Relaxed crystal structures

Hf2Sn (I4/mcm), relaxed in r2SCAN:
{"group": "I4/mcm", "cell": {"a": 6.879, "c": 5.599}, "sites": [["Hf", "8h", 0.1496, 0.6496, 0], ["Sn", "4a", 0, 0, 0.25]]}

Hf2Si (P63/mmc), relaxed in r2SCAN:
{"group": "P6_3/mmc", "cell": {"a": 4.721, "c": 5.658}, "sites": [["Hf", "2a", 0, 0, 0], ["Hf", "2c", "1/3", "2/3", 0.25], ["Si", "2d", "1/3", "2/3", 0.75]]}

Ti2Sn (I4/mcm), relaxed in r2SCAN:
{"group": "I4/mcm", "cell": {"a": 6.465, "c": 5.6}, "sites": [["Ti", "8h", 0.1434, 0.6434, 0], ["Sn", "4a", 0, 0, 0.25]]}

Ti2Sn (I4/mcm), relaxed in PBEsol:
{"group": "I4/mcm", "cell": {"a": 6.385, "c": 5.494}, "sites": [["Ti", "8h", 0.1437, 0.6437, 0], ["Sn", "4a", 0, 0, 0.25]]}

Hf2Pb (P63/mmc), relaxed in r2SCAN:
{"group": "P6_3/mmc", "cell": {"a": 5.074, "c": 5.967}, "sites": [["Hf", "2a", 0, 0, 0], ["Hf", "2c", "1/3", "2/3", 0.25], ["Pb", "2d", "1/3", "2/3", 0.75]]}

Hf2Pb (I4/mcm), relaxed in r2SCAN:
{"group": "I4/mcm", "cell": {"a": 6.921, "c": 5.766}, "sites": [["Hf", "8h", 0.1478, 0.6478, 0], ["Pb", "4a", 0, 0, 0.25]]}
